Relaxed structures from a DFT study of these cases:
- an O vacancy with added N near the interface of amorphous Al2O3 on amorphous InGaZn4O7
- an O vacancy near the interface of amorphous Al2O3 on amorphous InGaZn4O7

They can include metastable forms and reference structures, such as a clean host or a free molecule. Learned potentials proposed many of the starting structures, and made any amorphous part.

A periodic cell (Al52Ga11In11NO154Zn44, charge +3), relaxed in r2SCAN:
273
Lattice="11 0 0 0 11 0 0 0 25.5228" pbc="T T T"
O 2.215 0.363 0.042
Al 3.654 1.395 0.086
Zn 3.655 4.413 0.097
O 5.601 3.916 0.183
O 8.638 7.793 0.2
Zn 0.595 1.353 0.281
Zn 2.309 7.012 0.399
Zn 5.135 8.677 0.409
Ga 6.67 0.525 0.538
Al 10.778 4.617 0.451
Zn 10.58 7.942 0.49
O 7.051 9.76 0.606
In 7.616 5.835 0.696
O 3.246 8.87 0.796
Zn 8.654 2.315 1.449
O 6.053 7.223 1.426
O 3.034 5.625 1.452
O 3.98 1.914 1.739
O 10.441 1.562 1.871
O 6.908 1.37 2.147
O 7.797 3.984 2.084
O 0.914 7.624 2.088
In 7.779 8.453 2.142
O 10.914 4.504 2.225
In 5.751 3.196 2.289
Zn 4.518 6.528 2.382
Zn 1.423 5.734 2.619
O 8.723 6.591 2.573
Zn 2.403 8.908 2.651
Zn 10.726 10.889 2.818
O 9.566 9.343 2.975
O 1.685 10.677 3.046
Ga 3.068 0.946 3.054
Zn 0.357 2.771 3.202
O 4.911 4.873 3.309
Zn 10.507 7.655 3.517
O 3.815 7.889 3.621
In 8.969 4.808 3.658
O 6.966 9.554 3.675
Zn 6.334 0.579 3.839
O 2.17 2.401 3.844
O 4.423 10.951 3.791
O 5.463 2.481 4.393
Zn 5.268 8.943 4.447
O 1.986 5.434 4.471
In 3.469 3.823 4.619
Ga 8.67 9.977 4.626
O 10.2 3.332 4.733
O 10.302 0.128 4.808
Zn 5.747 5.763 4.823
O 0.958 8.34 4.826
O 9.979 6.288 5.045
Zn 2.641 7.266 5.074
Zn 1.063 10.284 5.176
O 7.568 5.007 5.271
O 7.67 0.395 5.356
O 6.358 7.383 5.576
Zn 4.32 0.541 5.656
In 0.396 4.799 5.744
O 8.931 8.61 5.842
Zn 9.416 1.557 5.855
Ga 8.13 6.837 5.911
In 6.449 3.238 6.144
O 4.656 4.651 6.064
O 2.468 0.232 6.159
O 4.99 9.738 6.214
In 10.784 7.912 6.567
O 1.813 3.544 6.684
O 3.284 7.665 6.833
Zn 1.477 1.636 6.882
Zn 6.627 10.729 6.873
O 5.411 1.42 7.056
O 8.172 2.417 7.093
Zn 5.35 8.101 7.233
Zn 2.885 9.566 7.344
O 0.572 6.123 7.442
O 0.838 9.43 7.438
O 10.708 1.438 7.553
O 8.688 6.79 7.732
Zn 4.659 5.074 7.933
O 6.211 3.966 8.202
Zn 2.344 6.763 8.205
Zn 9.66 2.785 8.443
O 6.701 9.523 8.382
Zn 4.164 1.105 8.508
Ga 1.931 3.763 8.533
O 5.555 6.702 8.54
Zn 0.039 10.773 8.534
Zn 6.889 2.203 8.664
Zn 7.263 5.554 8.769
Zn 10.237 5.639 8.888
O 2.558 2.078 8.952
O 3.783 10.244 8.957
O 3.1 5.054 9.084
In 8.255 8.374 9.125
O 8.785 4.383 9.209
O 0.399 3.938 9.496
O 9.469 10.015 9.554
O 5.614 1.294 9.889
O 2.39 7.584 9.899
O 8.511 1.923 9.996
Zn 5.611 10.139 9.996
O 1.063 10.856 10.209
O 10.361 7 10.259
O 7.475 6.928 10.416
Zn 5.489 7.226 10.392
Ga 8.459 0.216 10.635
In 2.767 9.529 10.706
In 2 1.594 10.919
Ga 8.367 3.603 10.879
Zn 3.459 5.135 11.023
Ga 1.014 7.142 10.983
O 4.709 8.798 11.223
Zn 10.665 9.778 11.224
O 7.122 10.196 11.24
Ga 5.352 2.377 11.312
O 6.58 3.765 11.266
Zn 0.343 4.266 11.448
O 3.703 3.234 11.636
Zn 8.912 6.758 11.747
O 9.508 4.741 11.79
O 3.204 0.259 11.95
O 1.671 5.662 12.043
O 4.852 6.085 11.977
O 1.062 8.689 11.966
O 9.588 0.144 12.106
O 0.592 2.464 12.197
O 9.256 8.459 12.649
Zn 6.338 5.104 12.667
O 5.497 1.491 12.996
Ga 10.043 1.63 13.003
O 8.437 2.562 13.042
Zn 4.774 7.882 12.952
Zn 7.701 9.604 12.998
Al 3.963 0.616 13.472
O 7.865 5.936 13.529
Zn 4.156 3.501 13.62
Zn 10.894 8.527 13.602
Zn 9.12 4.462 13.694
O 2.981 7.703 13.66
Al 2.083 6.199 13.752
Ga 6.988 1.953 14.084
O 6.34 8.369 14.107
Zn 1.31 2.466 14.169
O 3.153 1.95 14.304
O 6.132 3.806 14.254
O 10.75 3.909 14.42
O 4.087 10.114 14.447
O 0.61 6.798 14.508
O 7.009 10.832 14.494
O 10.846 1.214 14.554
O 2.97 4.888 14.587
O 1.02 9.71 14.652
Al 7.431 7.105 14.777
Al 2.643 9.026 14.784
Al 5.678 9.717 15.331
O 8.993 7.599 15.511
Al 0.04 10.84 15.606
O 7.706 1.865 15.823
Al 6.233 4.484 15.935
O 6.34 6.265 15.93
Al 10.614 6.96 15.902
O 9.429 10.229 15.988
Al 7.886 0.076 16.07
Al 10.789 3.801 16.134
Al 3.052 4.036 16.126
O 1.517 3.145 16.241
O 4.721 3.415 16.323
N 3.735 7.707 16.313
O 2.577 8.629 16.526
O 4.925 8.467 16.568
O 5.435 0.199 16.662
O 10.286 5.428 16.69
O 7.131 9.269 16.725
O 0.773 0.396 17.037
O 7.652 4.23 16.984
Al 9.034 8.745 17.067
Al 4.919 1.827 17.216
O 10.918 8.164 17.164
O 9.931 2.857 17.3
Al 1.536 1.818 17.492
Al 8.03 2.442 17.575
Al 8.758 5.457 17.641
Al 6.343 7.637 17.585
O 2.991 4.87 17.695
Al 3.624 6.517 17.777
O 7.748 0.435 17.875
O 3.275 1.54 17.883
O 8.079 7.085 17.864
Al 1.43 8.646 18.11
Al 6.216 10.427 18.145
O 6.211 2.517 18.24
O 5.234 6.442 18.474
O 2.409 7.276 18.707
O 9.21 9.568 18.709
O 1.149 2.909 18.84
O 2.193 10.079 18.862
O 5.925 8.876 18.998
Al 10.266 3.136 19.143
O 9.315 4.739 19.185
Al 3.339 0.344 19.259
Al 8.949 0.301 19.327
O 8.809 2.106 19.27
Al 2.498 4.066 19.279
O 5.12 0.269 19.397
Al 5.817 3.21 19.776
O 0.553 8.568 19.867
O 3.992 3.275 19.989
Al 9.803 8.57 19.99
O 1.357 5.224 20.063
O 6.661 4.785 20.155
Al 5.401 6.031 20.206
O 10.652 0.378 20.272
Al 2.293 6.861 20.422
O 8.983 7.107 20.43
Al 1.115 10.24 20.408
Al 8.353 5.444 20.465
Al 5.077 8.744 20.588
O 7.731 10.919 20.607
O 3.768 5.736 20.712
O 2.42 0.533 20.769
O 10.686 3.119 20.949
Al 6.109 0.491 21.029
O 3.33 8.385 20.995
O 5.875 2.222 21.202
O 5.958 7.316 21.245
Al 0.804 4.359 21.485
O 9.524 9.22 21.638
Al 10.774 1.514 21.709
O 5.289 10.064 21.69
Al 4.165 2.77 21.866
O 2.408 3.73 22.1
O 1.882 6.625 22.149
O 8.651 5.552 22.192
Al 9.059 7.38 22.227
Al 8.438 10.547 22.242
O 0.968 10.101 22.307
O 9.262 1.204 22.541
Al 2.373 0.385 22.566
Al 3.429 5.406 22.606
O 3.981 1.214 22.738
O 4.827 4.181 22.819
Al 3.016 8.157 22.785
O 6.842 0.417 22.98
O 1.093 1.677 22.966
O 0.002 4.721 23.05
O 7.69 7.972 23.09
O 4.265 6.934 23.2
Al 6.021 7.321 23.166
O 10.522 7.519 23.231
O 7.664 3.439 23.437
Al 10.669 9.346 23.385
Al 5.074 10.625 23.43
Al 9.156 4.53 23.484
O 3.26 9.919 23.505
Al 7.933 1.71 23.59
Al 0.902 6.391 23.706
Al 1.693 3.325 23.855
O 9.012 10.007 23.895
Al 6.132 4.268 24.028
O 2.382 5.145 24.125
O 5.789 8.955 24.116
O 6.582 5.94 24.241
O 1.978 7.906 24.233
Al 7.778 8.944 24.612
O 3.106 2.78 24.767
O 5.075 0.461 25.107
O 0.34 9.578 25.085
Al 2.157 9.621 25.052
O 0.492 3.195 25.218
O 9.172 4.733 25.229
O 8.045 1.493 25.303
O 0.402 6.177 25.45

A periodic cell (Al52Ga11In11NO154Zn44, charge +4, net moment 1 μB), relaxed in r2SCAN:
273
Lattice="11 0 0 0 11 0 0 0 25.5228" pbc="T T T"
Al 3.627 1.346 0.072
O 5.572 3.879 0.204
Zn 3.608 4.298 0.247
O 8.604 7.755 0.192
Zn 0.575 1.305 0.336
Zn 2.249 6.976 0.434
Zn 5.106 8.636 0.415
Ga 6.639 0.485 0.54
Al 10.743 4.589 0.481
Zn 10.535 7.925 0.534
O 7.01 9.716 0.595
In 7.591 5.804 0.722
O 3.211 8.824 0.786
Zn 8.626 2.284 1.448
O 6.025 7.19 1.433
O 2.995 5.597 1.497
O 3.944 1.9 1.719
O 10.411 1.541 1.899
O 6.88 1.341 2.14
O 7.781 3.951 2.105
O 0.895 7.607 2.102
In 7.753 8.429 2.145
In 5.74 3.168 2.316
O 10.886 4.488 2.253
Zn 4.492 6.509 2.402
O 8.695 6.569 2.572
Zn 1.388 5.719 2.661
Zn 2.386 8.901 2.658
Zn 10.72 10.864 2.837
O 9.549 9.325 2.966
O 1.675 10.674 3.025
Ga 3.052 0.943 3.061
Zn 0.339 2.749 3.227
O 4.9 4.854 3.321
Zn 10.498 7.657 3.544
O 3.8 7.886 3.624
In 8.964 4.792 3.667
O 6.954 9.542 3.673
Zn 6.325 0.555 3.835
O 2.163 2.403 3.848
O 4.412 10.942 3.778
O 5.439 2.459 4.406
Zn 5.247 8.948 4.444
O 1.977 5.437 4.497
In 3.453 3.824 4.647
Ga 8.659 9.972 4.62
O 10.298 0.114 4.814
O 10.196 3.324 4.76
Zn 5.746 5.762 4.823
O 0.952 8.342 4.834
O 9.973 6.284 5.046
Zn 2.633 7.27 5.087
Zn 1.05 10.281 5.222
O 7.668 0.401 5.337
O 7.566 5.004 5.277
Zn 4.33 0.575 5.638
O 6.36 7.384 5.57
Zn 9.42 1.555 5.847
In 0.386 4.801 5.766
O 8.932 8.612 5.834
Ga 8.133 6.84 5.906
O 2.48 0.256 6.147
In 6.451 3.243 6.144
O 4.665 4.651 6.073
O 4.991 9.759 6.208
In 10.779 7.917 6.583
O 1.829 3.561 6.692
O 3.301 7.683 6.834
Zn 1.494 1.652 6.89
Zn 6.629 10.757 6.863
O 5.417 1.441 7.053
O 8.172 2.405 7.09
Zn 5.362 8.119 7.218
Zn 2.922 9.593 7.321
O 0.852 9.454 7.414
O 0.593 6.138 7.451
O 10.724 1.448 7.555
O 8.721 6.818 7.724
Zn 4.697 5.102 7.934
O 6.247 3.991 8.205
Zn 2.362 6.791 8.212
Zn 9.667 2.796 8.414
O 6.712 9.565 8.378
Zn 4.18 1.137 8.506
Ga 1.967 3.794 8.537
O 5.595 6.732 8.532
Zn 0.055 10.78 8.534
Zn 6.909 2.219 8.662
Zn 7.305 5.578 8.754
Zn 10.301 5.66 8.926
O 3.806 10.274 8.944
O 2.57 2.097 8.95
O 3.137 5.088 9.081
In 8.262 8.408 9.091
O 8.839 4.408 9.177
O 0.462 3.975 9.537
O 9.495 10.022 9.562
O 5.631 1.333 9.886
O 2.423 7.617 9.906
O 8.548 1.953 9.991
Zn 5.638 10.186 9.992
O 1.067 10.854 10.22
O 10.426 7.034 10.288
O 7.514 6.962 10.401
Zn 5.526 7.266 10.377
Ga 8.501 0.245 10.624
In 2.797 9.572 10.682
Ga 8.419 3.64 10.85
In 1.985 1.614 10.9
Zn 3.501 5.176 11.015
Ga 1.073 7.178 11.021
O 4.733 8.835 11.218
O 7.143 10.257 11.238
Ga 5.389 2.436 11.295
O 6.637 3.806 11.256
Zn 10.685 9.76 11.252
Zn 0.409 4.308 11.481
O 3.749 3.29 11.639
Zn 8.955 6.795 11.722
O 9.561 4.761 11.771
O 3.224 0.311 11.931
O 4.891 6.13 11.974
O 1.149 8.715 12.033
O 9.616 0.173 12.11
O 1.742 5.714 12.084
O 0.619 2.49 12.21
Zn 6.383 5.142 12.647
O 9.311 8.517 12.62
Zn 4.828 7.917 12.928
O 5.54 1.555 12.987
Ga 10.067 1.658 13.008
Zn 7.761 9.679 12.976
O 8.475 2.605 13.072
Al 3.998 0.706 13.431
O 7.924 5.992 13.464
Zn 4.185 3.568 13.613
Zn 10.915 8.555 13.63
Zn 9.166 4.5 13.67
Al 2.144 6.239 13.795
O 3.13 7.703 13.863
Ga 7.013 2.029 14.091
O 6.386 8.437 14.078
Zn 1.337 2.505 14.171
O 3.184 2.007 14.297
O 6.17 3.87 14.259
O 10.793 3.965 14.421
O 4.122 10.202 14.408
O 0.659 6.849 14.512
O 7.045 10.895 14.493
O 10.86 1.259 14.572
O 3.015 4.921 14.613
Al 7.503 7.165 14.702
Al 2.669 9.162 14.715
O 1.037 9.759 14.703
Al 5.725 9.797 15.266
O 9.05 7.659 15.449
Al 0.038 10.899 15.638
O 7.687 1.911 15.857
Al 6.254 4.535 15.947
O 6.45 6.318 15.871
Al 10.639 6.979 15.889
O 9.427 10.275 16.001
Al 7.896 0.132 16.08
Al 10.82 3.825 16.135
Al 3.078 4.053 16.139
O 1.538 3.154 16.243
O 4.753 3.43 16.326
O 4.892 8.352 16.41
O 2.686 8.614 16.474
O 5.412 0.176 16.652
O 10.316 5.458 16.688
N 3.743 7.807 16.74
O 7.095 9.237 16.678
O 7.647 4.269 17.026
Al 9.046 8.763 17.04
O 0.771 0.433 17.075
O 10.914 8.219 17.124
Al 4.928 1.832 17.209
O 9.939 2.898 17.3
Al 1.555 1.855 17.514
Al 6.422 7.572 17.459
Al 8.026 2.491 17.593
O 2.98 4.835 17.706
Al 8.804 5.467 17.65
O 8.168 7.121 17.814
O 7.713 0.402 17.882
O 3.289 1.532 17.893
Al 3.637 6.404 18.148
Al 1.328 8.667 18.14
Al 6.189 10.396 18.136
O 6.204 2.502 18.266
O 5.408 6.345 18.317
O 2.216 7.256 18.642
O 9.202 9.562 18.7
O 1.17 2.925 18.873
O 5.807 8.815 18.91
O 2.166 10.054 18.86
Al 10.289 3.132 19.148
O 9.33 4.731 19.193
Al 3.317 0.329 19.263
Al 8.926 0.292 19.324
O 8.818 2.096 19.25
Al 2.524 4.125 19.335
O 5.1 0.229 19.404
Al 5.804 3.161 19.815
O 0.5 8.551 19.901
O 3.701 5.808 20.041
Al 9.736 8.546 19.991
O 3.983 3.254 20.066
O 1.269 5.213 20.096
Al 5.458 6.006 20.075
O 6.666 4.729 20.184
O 10.623 0.362 20.28
Al 2.157 6.865 20.386
O 8.912 7.079 20.427
Al 1.075 10.231 20.429
Al 8.36 5.386 20.487
Al 5.011 8.705 20.551
O 7.707 10.887 20.6
O 2.399 0.493 20.778
Al 6.082 0.44 21.037
O 10.659 3.097 20.968
O 3.263 8.326 20.981
O 5.865 2.173 21.24
O 5.872 7.259 21.204
Al 0.776 4.332 21.52
O 9.485 9.186 21.637
Al 10.738 1.491 21.721
O 5.254 10.002 21.676
Al 4.152 2.733 21.895
O 2.405 3.755 22.149
O 8.666 5.511 22.205
O 1.946 6.491 22.156
Al 9.036 7.344 22.224
Al 8.41 10.512 22.244
O 0.922 10.098 22.322
O 9.225 1.17 22.547
Al 2.341 0.357 22.582
O 3.953 1.173 22.753
O 4.794 4.17 22.834
Al 3.352 5.317 22.846
Al 3.007 8.095 22.779
O 6.81 0.356 22.979
O 1.071 1.674 22.962
O 10.986 4.668 23.096
O 7.655 7.929 23.068
O 4.248 6.85 23.171
Al 6.001 7.262 23.152
O 10.527 7.482 23.183
O 7.625 3.403 23.445
Al 10.639 9.311 23.392
Al 5.044 10.56 23.429
Al 9.125 4.484 23.512
O 3.234 9.859 23.488
Al 7.889 1.67 23.591
Al 0.86 6.354 23.734
Al 1.631 3.277 23.902
O 8.981 9.958 23.894
Al 6.106 4.235 24.058
O 5.745 8.887 24.105
O 6.564 5.904 24.245
O 1.962 7.842 24.216
O 2.304 5.099 24.261
Al 7.74 8.896 24.606
O 3.085 2.747 24.765
Al 2.131 9.569 25.04
O 5.044 0.403 25.104
O 0.317 9.515 25.084
O 8.011 1.453 25.301
O 0.458 3.15 25.271
O 9.136 4.681 25.254
O 2.181 0.324 25.516
O 0.333 6.165 25.469

A periodic cell (Al52Ga11In11NO154Zn44, charge +3, net moment 2 μB), relaxed in r2SCAN:
273
Lattice="11 0 0 0 11 0 0 0 25.5228" pbc="T T T"
Zn 0.542 1.302 0.112
Zn 3.517 4.348 0.067
O 5.485 3.86 0.18
O 8.561 7.701 0.194
Al 10.656 4.558 0.376
Zn 2.214 6.957 0.413
Zn 5.084 8.64 0.406
Ga 6.637 0.444 0.531
Zn 10.5 7.849 0.5
O 7.005 9.676 0.595
In 7.549 5.784 0.689
O 3.188 8.841 0.774
Zn 8.612 2.28 1.389
O 2.975 5.568 1.436
O 6.004 7.172 1.432
O 3.901 1.82 1.606
O 10.431 1.522 1.771
O 6.869 1.333 2.12
O 7.753 3.947 2.058
O 0.884 7.554 2.111
In 7.738 8.409 2.141
In 5.694 3.151 2.246
O 10.826 4.442 2.169
Zn 4.455 6.483 2.363
Zn 1.35 5.646 2.591
O 8.696 6.568 2.595
Zn 2.368 8.865 2.613
Zn 10.669 10.854 2.707
O 1.659 10.667 2.95
Ga 3.056 0.936 2.989
O 9.543 9.312 2.961
Zn 0.333 2.721 3.143
O 4.884 4.846 3.295
Zn 10.486 7.636 3.523
In 8.953 4.766 3.625
O 3.8 7.881 3.6
O 6.962 9.56 3.669
Zn 6.313 0.582 3.837
O 2.166 2.39 3.798
O 4.385 10.952 3.785
O 5.457 2.475 4.355
O 1.965 5.428 4.447
Zn 5.261 8.931 4.411
In 3.456 3.812 4.623
Ga 8.67 9.988 4.609
O 10.301 0.148 4.745
O 10.211 3.32 4.709
Zn 5.771 5.728 4.787
O 0.964 8.386 4.833
Zn 1.09 10.35 4.992
O 9.976 6.297 5.051
Zn 2.629 7.26 5.053
O 7.69 0.431 5.332
O 7.584 4.973 5.262
O 6.384 7.353 5.548
Zn 4.281 0.507 5.651
In 0.387 4.796 5.733
Zn 9.441 1.579 5.844
Ga 8.159 6.828 5.89
O 8.939 8.636 5.853
In 6.454 3.219 6.14
O 4.672 4.638 6.059
O 2.413 0.186 6.152
O 5.048 9.736 6.179
In 10.809 7.943 6.562
O 1.83 3.564 6.668
O 3.299 7.673 6.81
Zn 1.54 1.653 6.934
Zn 6.64 10.781 6.852
O 5.396 1.444 6.986
O 8.211 2.437 7.125
Zn 5.352 8.104 7.184
Zn 2.861 9.565 7.338
O 0.604 6.127 7.431
O 10.732 1.474 7.545
O 8.733 6.802 7.726
O 0.869 9.287 7.672
Zn 4.715 5.129 7.914
O 6.267 4.015 8.201
Zn 2.343 6.827 8.219
O 6.771 9.639 8.401
Zn 4.232 1.177 8.501
Zn 9.712 2.821 8.497
Ga 1.981 3.84 8.511
O 5.631 6.754 8.523
Zn 0.076 10.811 8.484
Zn 7.008 2.292 8.713
Zn 7.333 5.58 8.79
O 2.611 2.143 8.896
Zn 10.301 5.684 8.907
O 3.877 10.293 8.868
In 8.305 8.44 9.039
O 3.158 5.116 9.082
O 8.855 4.432 9.312
O 0.472 3.986 9.531
O 9.51 10.072 9.589
O 5.693 1.391 9.861
O 2.517 7.639 9.921
Zn 5.716 10.245 10.002
O 8.609 1.999 10.086
O 1.181 10.99 10.135
O 10.511 7.016 10.305
O 7.558 7.037 10.405
Zn 5.553 7.281 10.37
In 2.87 9.626 10.602
Ga 8.572 0.286 10.732
In 2.095 1.737 10.91
Ga 8.447 3.668 11.018
Zn 3.569 5.143 11.029
Ga 1.157 7.217 11.034
Zn 10.848 9.899 11.089
O 4.805 8.875 11.191
Ga 5.448 2.456 11.305
O 6.649 3.873 11.337
O 7.135 10.436 11.351
Zn 0.368 4.427 11.469
O 3.775 3.248 11.598
Zn 9.012 6.881 11.706
O 3.371 0.347 11.784
O 9.528 4.905 11.922
O 4.929 6.158 11.985
O 1.17 8.796 11.97
O 9.819 0.225 12.117
O 1.791 5.752 12.096
O 0.701 2.636 12.213
O 9.221 8.56 12.641
Zn 6.435 5.236 12.756
Zn 4.851 7.979 12.915
O 5.611 1.568 13.015
Ga 10.188 1.766 12.984
O 8.556 2.643 13.026
Zn 7.645 9.595 12.992
Al 4.05 0.644 13.347
Zn 10.847 8.893 13.481
Zn 4.303 3.35 13.729
Al 2.385 6.108 13.801
Zn 9.221 4.775 13.877
O 7.812 6.072 13.862
O 3.169 7.661 13.878
Ga 7.124 2.085 14.096
O 6.371 8.444 14.128
O 3.162 1.831 14.24
Zn 1.46 2.759 14.197
O 10.67 6.929 14.227
O 4.228 10.129 14.248
O 6.234 3.837 14.28
O 2.999 4.599 14.421
O 10.834 4.124 14.532
O 10.968 1.408 14.564
O 1.133 9.786 14.568
O 7.163 10.871 14.574
N 0.768 6.654 14.721
Al 2.794 9.128 14.794
Al 7.295 7.238 15.117
Al 5.726 9.908 15.247
Al 0.185 10.982 15.454
O 7.874 1.944 15.875
Al 6.242 4.578 15.938
O 9.584 10.287 15.922
Al 8.047 0.212 16.092
O 6.105 6.34 16.134
Al 10.977 4.065 16.244
O 1.612 3.245 16.316
O 4.739 3.549 16.298
Al 3.064 4.309 16.288
O 8.678 7.475 16.328
O 2.594 6.083 16.399
O 5.401 0.316 16.541
O 3.006 9.054 16.49
O 7.865 4.44 16.686
O 6.247 8.933 16.66
O 1.051 0.326 16.934
O 10.684 5.68 17.034
O 0.381 8.503 17.05
Al 9.626 8.842 17.003
Al 1.056 6.85 17.051
Al 4.948 1.93 17.16
O 10.087 2.997 17.245
Al 1.641 1.917 17.54
Al 8.213 2.8 17.473
Al 8.843 5.733 17.54
Al 1.77 9.694 17.489
Al 6.244 7.474 17.806
O 7.689 10.917 17.796
O 3.349 1.581 17.879
Al 3.358 6.193 18.017
Al 6 10.294 18.003
O 6.326 2.594 18.149
O 3.162 4.46 18.166
O 4.932 6.526 18.59
O 7.619 6.575 18.557
O 2.035 7.145 18.569
O 9.494 9.444 18.677
O 8.895 1.898 18.954
O 1.149 2.758 19.011
O 9.159 4.599 19.034
O 5.804 8.842 19.035
O 2.271 10.314 19.016
Al 10.279 3.102 19.128
Al 8.92 0.145 19.236
O 5.171 0.316 19.354
Al 3.401 0.702 19.498
Al 5.839 3.02 19.786
Al 2.526 3.986 19.792
O 6.479 4.633 20.136
O 1.089 5.258 20.052
Al 8.162 5.613 20.134
Al 9.982 8.584 20.114
O 3.953 2.736 20.192
Al 5.24 5.861 20.224
O 10.678 0.273 20.321
O 0.697 8.521 20.277
O 9.319 7.026 20.404
Al 1.782 7.058 20.354
Al 4.965 8.604 20.568
Al 1.218 10.238 20.562
O 7.8 10.794 20.581
O 3.638 5.346 20.651
Al 6.166 0.297 20.941
O 10.469 3.064 20.95
O 3.259 8.208 20.921
O 2.473 0.49 21.026
O 6.038 2.041 21.245
O 5.865 7.167 21.206
Al 0.475 4.417 21.451
O 5.251 9.953 21.634
Al 10.712 1.467 21.708
O 9.5 9.171 21.701
O 2.112 3.766 21.935
Al 4.398 2.491 21.975
O 8.408 5.538 21.991
O 1.793 6.584 22.115
Al 9.031 7.291 22.176
Al 8.43 10.477 22.279
Al 3.261 5.264 22.501
O 0.918 10.108 22.502
O 9.206 1.136 22.552
Al 2.973 7.989 22.738
Al 2.306 0.339 22.819
O 4.703 4.016 22.835
O 4.017 1.083 22.945
O 6.826 0.257 22.981
O 0.999 1.679 22.983
O 10.751 4.788 23.017
O 7.643 7.898 23.028
O 4.21 6.748 23.119
Al 5.978 7.191 23.111
O 10.434 7.464 23.277
O 7.519 3.374 23.406
Al 8.906 4.587 23.368
Al 5.06 10.457 23.409
Al 7.849 1.651 23.549
Al 10.603 9.277 23.457
O 3.287 9.717 23.456
Al 0.803 6.325 23.688
Al 1.586 3.285 23.768
Al 6.018 4.196 24.034
O 2.242 5.049 24.048
O 8.964 9.931 23.952
O 5.753 8.802 24.105
O 6.543 5.846 24.211
O 1.938 7.788 24.22
Al 7.711 8.838 24.582
O 3.001 2.743 24.709
Al 2.119 9.489 24.966
O 2.163 0.312 25.145
O 5.045 0.289 25.125
O 0.398 3.163 25.15
O 9.049 4.706 25.15
O 0.304 9.459 25.167
O 7.965 1.451 25.269
Al 3.632 1.321 25.439
O 0.336 6.114 25.455
